Relaxed structures: amorphous Ti82Bi18 oxide

A learned potential made each cell by melting and quenching, and DFT then relaxed it at 0 K.

A cell of the glass, with its volume free (Bi6O65Ti28), relaxed in r2SCAN+rVV10:
99
Lattice="10.8166 0 0 0 10.8166 0 0 0 10.8166" pbc="T T T"
Ti 2.706 5.595 0.092
O 6.696 4.1 0.218
Ti 5.437 5.368 0.349
O 4.136 2.137 0.512
Ti 0.368 3.551 0.548
O 1.604 10.679 0.461
O 3.915 6.939 0.555
O 7.911 0.599 0.669
O 9.904 4.899 0.82
O 5.882 8.848 1.179
O 1.496 5.383 1.507
Ti 7.453 7.923 1.499
O 3.937 4.625 1.646
O 0.343 8.014 1.702
O 6.226 6.41 1.756
Ti 1.126 9.689 1.864
Ti 10.515 6.34 2.049
Ti 4.472 8.017 2.001
O 0.777 2.679 2.075
O 10.281 10.729 2.08
Ti 8.357 0.226 2.307
Ti 4.11 2.777 2.315
O 2.971 9.087 2.311
O 8.781 6.712 2.598
O 8.133 9.146 2.744
O 5.76 3.05 2.857
Ti 0.157 1.314 3.139
O 9.099 1.842 3.191
Ti 2.561 5.26 3.152
O 1.515 0.017 3.341
O 6.852 0.539 3.312
O 3.829 6.649 3.338
O 4.203 1.217 3.44
Bi 7.078 4.978 3.485
O 0.586 5.885 3.573
O 2.95 3.533 3.679
O 5.118 8.647 3.797
Ti 5.921 1.639 4.299
Bi 3.439 10.151 4.293
O 6.867 6.941 4.428
Ti 8.354 8.154 4.472
O 9.078 4.382 4.572
O 9.927 9.441 4.749
Ti 4.894 7.193 4.949
O 10.746 1.459 4.989
O 5.228 5.141 5.005
Ti 9.002 2.478 5.075
O 7.183 2.819 5.057
O 2.467 5.513 5.066
Bi 1.004 7.203 5.31
O 9.481 6.974 5.395
O 7.357 9.038 5.669
O 5.92 0.354 5.787
Ti 3.159 3.874 5.753
O 4.727 2.624 5.917
O 3.52 8.251 5.862
O 8.586 0.814 6.048
Ti 10.301 10.595 6.014
Ti 9.402 5.225 6.189
O 1.364 10.308 6.202
O 2.016 2.555 6.337
O 9.668 3.286 6.71
O 0.374 5.57 6.67
O 5.574 6.908 6.922
Ti 7.506 10.366 6.892
O 3.598 0.145 7.144
Bi 5.752 4.65 7.059
Ti 5.05 1.248 7.183
Ti 1.827 1.061 7.284
O 3.578 4.659 7.277
O 8.101 5.413 7.415
O 9.301 9.712 7.446
O 1.503 7.684 7.514
Ti 2.774 9.064 7.562
O 10.814 1.15 7.879
O 6.591 0.661 8.173
Ti 0.567 6.343 8.422
Ti 9.989 2.804 8.488
Ti 5.75 7.749 8.508
O 7.168 8.93 8.464
O 4.894 2.502 8.643
O 4.144 8.574 8.64
O 1.689 10.063 8.689
O 9.837 7.214 8.783
O 2.263 1.67 9.028
O 10.531 4.523 8.981
O 8.285 2.972 9.126
Ti 9.001 8.827 9.157
Bi 8.432 5.299 9.719
O 6.167 6.392 9.669
Ti 0.676 0.314 9.794
Ti 3.465 2.846 9.804
O 4.125 4.714 9.93
O 1.608 6.52 9.851
O 10.019 10.055 9.972
Bi 6.676 1.876 10.202
O 10.659 2.115 10.287
O 1.934 3.808 10.45
O 8.324 7.928 10.757

A cell of the glass, with its volume free (Bi6O65Ti28), relaxed in r2SCAN+rVV10:
99
Lattice="10.6509 0 0 0 10.6509 0 0 0 10.6509" pbc="T T T"
Ti 4.387 8.107 0.009
O 8.239 9.699 0.208
Ti 5.643 5.062 0.416
Ti 1.655 5.641 0.453
O 5.491 9.577 0.613
O 6.726 1.201 0.722
O 1.59 3.544 0.668
Ti 7.963 2.509 0.777
O 9.016 5.343 1.277
O 0.736 6.669 1.467
Bi 9.312 7.58 1.459
O 9.237 1.499 1.605
O 3.237 1.338 1.655
O 4.975 3.387 1.686
O 3.147 5.202 1.656
O 3.933 7.63 1.703
Ti 7.005 9.94 1.683
Ti 3.051 3.285 1.796
O 0.796 10.112 2.029
O 7.011 8.065 2.091
O 5.834 5.639 2.336
O 7.62 3.417 2.423
Ti 10.059 0.537 2.818
Ti 2.356 0.339 2.918
Ti 4.02 6.358 2.914
O 8.749 9.731 2.888
Ti 8.837 4.816 3.04
Ti 5.948 3.822 3.235
O 10.369 3.96 3.243
O 0.95 1.54 3.324
O 3.017 9.309 3.296
O 6.265 10.554 3.31
O 8.824 6.648 3.424
O 2.587 3.487 3.503
Ti 6.863 7.083 3.629
O 2.667 6.552 4.192
O 5.086 7.229 4.242
O 5.717 2.377 4.293
Ti 1.008 3.336 4.336
O 7.29 4.944 4.417
O 3.342 0.911 4.497
O 9.286 0.893 4.524
O 4.571 4.623 4.547
Ti 5.265 0.384 4.799
Ti 3.037 8.394 4.834
Ti 8.178 9.97 4.766
O 7.169 8.364 4.853
O 1.344 4.817 5.626
O 1.553 9.063 5.598
O 4.48 9.501 5.614
O 0.947 2.148 5.715
Ti 3.135 5.352 5.835
O 6.939 0.232 5.913
Ti 5.12 3.348 5.922
O 9.64 4.258 5.871
O 9.372 9.199 5.868
Ti 7.963 4.729 6.303
O 4.934 1.435 6.415
O 3.3 3.245 6.458
O 3.358 7.133 6.456
Bi 2.574 1.093 6.61
O 6.966 3.205 6.639
Bi 9.65 1.778 6.665
O 7.576 6.47 6.709
Bi 5.694 7.845 6.735
Ti 0.218 9.091 6.939
O 4.814 4.941 7.035
O 0.365 0.205 7.295
Ti 0.315 4.988 7.326
O 10.487 6.852 7.279
Ti 6.392 1.315 7.673
O 2.283 5.34 7.836
O 0.25 3.206 7.997
O 8.911 5.013 8.129
Ti 8.758 7.166 8.115
Ti 2.731 7.248 8.306
O 7.244 8.393 8.259
O 1.628 8.67 8.274
O 8.178 0.941 8.359
Ti 3.841 3.791 8.453
O 5.295 2.578 8.571
O 9.587 8.978 8.551
O 4.357 7.979 8.672
O 5.927 10.588 8.719
O 2.571 2.564 8.97
Ti 7.992 9.871 9.076
O 0.342 5.117 9.741
Ti 0.787 2.711 9.766
O 8.745 6.8 9.908
O 4.197 4.596 10.005
Ti 9.099 4.882 10.007
O 0.699 0.982 10.052
O 2.624 6.955 10.175
O 9.441 3.041 10.27
Bi 4.611 0.787 10.431
Bi 1.032 9.568 10.413
O 7.163 4.174 10.497
O 5.703 6.752 10.544
O 3.133 9.728 10.456

A cell of the glass, with its volume free (Bi6O65Ti28), relaxed in r2SCAN+rVV10:
99
Lattice="10.6464 0 0 0 10.6464 0 0 0 10.6464" pbc="T T T"
O 2.848 9.782 0.074
O 10.501 0.468 0.178
Ti 4.155 0.576 0.245
Ti 7.504 1.58 0.348
O 8.05 3.475 0.363
O 5.767 1.661 0.498
O 1.997 5.003 0.614
O 7.006 7.825 0.6
Bi 6.827 5.462 0.806
O 7.776 10.273 0.9
O 2.916 1.647 1.11
O 10.285 5.264 1.207
O 4.648 5.403 1.157
O 9.823 8.823 1.322
Ti 9.441 3.526 1.615
Ti 6.123 9.328 1.589
Ti 9.749 0.019 1.818
O 8.87 1.692 1.824
O 0.652 3.112 1.879
O 4.773 7.967 1.939
O 4.728 10.568 2.058
Bi 1.8 8.597 2.301
Ti 1.875 1.913 2.539
Ti 1.527 4.918 2.533
O 0.805 0.348 2.713
O 2.647 6.453 2.765
Ti 4.575 6.506 2.809
O 6.389 5.671 2.922
O 8.741 4.088 3.13
O 2.637 3.799 3.429
O 6.528 9.289 3.38
O 9.033 10.272 3.622
O 3.141 9.327 3.823
Ti 4.389 0.121 3.923
O 0.304 5.336 3.938
O 3.134 1.437 3.994
O 0.642 8.031 4.017
O 8.323 7.304 4.192
O 5.935 1.094 4.292
O 0.692 2.634 4.425
O 5.378 7.005 4.544
Ti 7.961 9.095 4.476
O 8.787 2.16 4.689
Ti 9.834 3.924 4.72
Ti 7.073 5.792 4.695
Ti 6.993 2.34 4.942
O 6.357 4.022 4.968
Ti 10.171 6.975 4.956
Bi 10.372 0.737 5.205
Ti 2.462 2.91 5.329
O 8.877 5.296 5.444
O 3.1 7.314 5.728
O 9.694 8.841 5.794
Bi 2.226 9.23 5.862
O 4.24 10.252 5.904
O 7.309 9.523 6.191
O 1.744 1.517 6.341
O 1.739 4.329 6.425
O 0.548 6.649 6.418
Ti 4.955 7.103 6.351
O 6.531 6.102 6.495
O 3.886 2.651 6.608
O 9.965 3.192 6.624
O 6.988 1.94 6.738
O 4.081 5.665 7.132
Ti 2.178 6.23 7.084
O 9.42 0.424 7.31
O 8.786 7.194 7.436
Ti 8.83 9.092 7.408
Bi 5.517 4.056 7.502
Bi 5.788 10.576 7.455
O 5.164 8.379 7.728
Ti 8.549 2.378 7.883
Ti 0.58 3.721 7.933
O 2.241 8.146 7.898
Ti 2.794 1.612 7.955
O 7.894 4.057 8.174
O 1.592 0.169 8.467
Ti 8.421 5.9 8.543
O 2.036 2.942 8.804
O 10.234 5.014 8.843
O 10.207 2.343 8.884
O 1.999 5.642 8.87
O 7.426 8.981 8.88
Ti 10.575 0.433 9.032
O 4.17 0.955 8.995
O 9.863 9.259 9.063
O 7.79 1.327 9.221
O 6.655 6.271 9.19
O 4.575 4.144 9.474
Ti 5.902 8.053 9.483
Ti 2.551 8.356 9.667
O 4.039 7.2 9.895
O 9.162 6.812 10.093
Ti 3.553 5.347 10.217
Ti 0.462 5.873 10.334
O 5.365 9.603 10.39
Ti 8.743 8.595 10.529
O 1.22 7.542 10.604
